Relaxed structures: R3m RbIO3(11-20) on Pnma Bi2S3(100)

3 cells of RbIO3(11-20) on 2 of Bi2S3(100), with [0001] along [010]; the film is strained by +2.9% and +1.5% in the plane and −1.4% along its normal. The learned potential PET-MAD placed the film on the substrate, for up to three pairs of terminations. DFT then relaxed up to 6 Å on each side of the interface, with the rest of the substrate held and the rest of the film rigid, and the same atoms of each slab alone.

The strained slab of R3m RbIO3(11-20) alone (18 I, 54 O and 18 Rb atoms), relaxed in r2SCAN+rVV10:
90
Lattice="7.9724 0 0 0 11.1017 0 0 0 32" pbc="T T F"
O 2.197 2.341 7.166
O 4.855 6.041 7.165
O 7.514 9.742 7.168
O 7.091 1.203 8.248
I 1.027 3.246 8.186
O 1.775 4.904 8.244
I 3.685 6.946 8.186
O 4.434 8.603 8.248
I 6.343 10.647 8.188
Rb 4.774 3.287 8.261
Rb 7.432 6.987 8.26
Rb 2.118 10.688 8.26
O 1.522 2.604 9.806
O 4.178 6.301 9.806
O 6.836 10.004 9.808
O 4.285 0.713 9.859
O 6.942 4.413 9.859
O 1.628 8.114 9.859
I 3.486 1.457 11.316
O 4.349 3.058 11.319
I 6.143 5.157 11.316
O 7.006 6.758 11.319
I 0.828 8.858 11.316
O 1.692 10.459 11.319
Rb 7.321 1.473 11.362
Rb 2.004 5.173 11.361
Rb 4.662 8.873 11.361
O 4.393 0.619 12.657
O 7.05 4.32 12.657
O 1.735 8.02 12.657
O 1.729 2.474 13.113
O 4.386 6.175 13.113
O 7.044 9.875 13.113
O 6.839 1.324 14.444
I 0.818 3.341 14.445
Rb 4.686 3.352 14.447
O 1.524 5.024 14.444
I 3.475 7.041 14.445
Rb 7.344 7.052 14.447
O 4.181 8.725 14.444
I 6.133 10.742 14.445
Rb 2.029 10.753 14.447
O 1.735 2.47 15.77
O 4.393 6.17 15.77
O 7.05 9.871 15.77
O 4.386 0.624 16.226
O 7.044 4.324 16.226
O 1.729 8.025 16.226
I 3.475 1.49 17.558
Rb 7.344 1.501 17.56
O 4.181 3.174 17.557
Rb 2.029 5.202 17.56
I 6.133 5.191 17.558
O 6.839 6.875 17.557
I 0.818 8.892 17.558
Rb 4.686 8.902 17.56
O 1.524 10.575 17.557
O 4.393 0.619 18.883
O 7.05 4.32 18.883
O 1.735 8.02 18.883
O 1.729 2.474 19.339
O 4.386 6.175 19.339
O 7.044 9.875 19.339
O 6.993 1.24 20.676
I 0.817 3.321 20.689
Rb 4.648 3.328 20.666
O 1.678 4.941 20.676
I 3.475 7.022 20.689
Rb 7.306 7.029 20.666
O 4.336 8.641 20.676
Rb 1.991 10.729 20.666
I 6.132 10.722 20.689
O 4.175 0.743 22.207
O 1.63 2.575 22.153
O 6.832 4.444 22.207
O 4.288 6.276 22.153
O 1.517 8.144 22.207
O 6.945 9.977 22.153
Rb 7.431 1.446 23.749
Rb 2.116 5.147 23.749
Rb 4.774 8.848 23.749
I 3.684 1.387 23.844
O 4.415 3.067 23.785
I 6.341 5.087 23.844
O 7.072 6.767 23.785
I 1.026 8.788 23.844
O 1.757 10.468 23.785
O 4.875 0.483 24.869
O 7.533 4.183 24.869
O 2.218 7.884 24.869
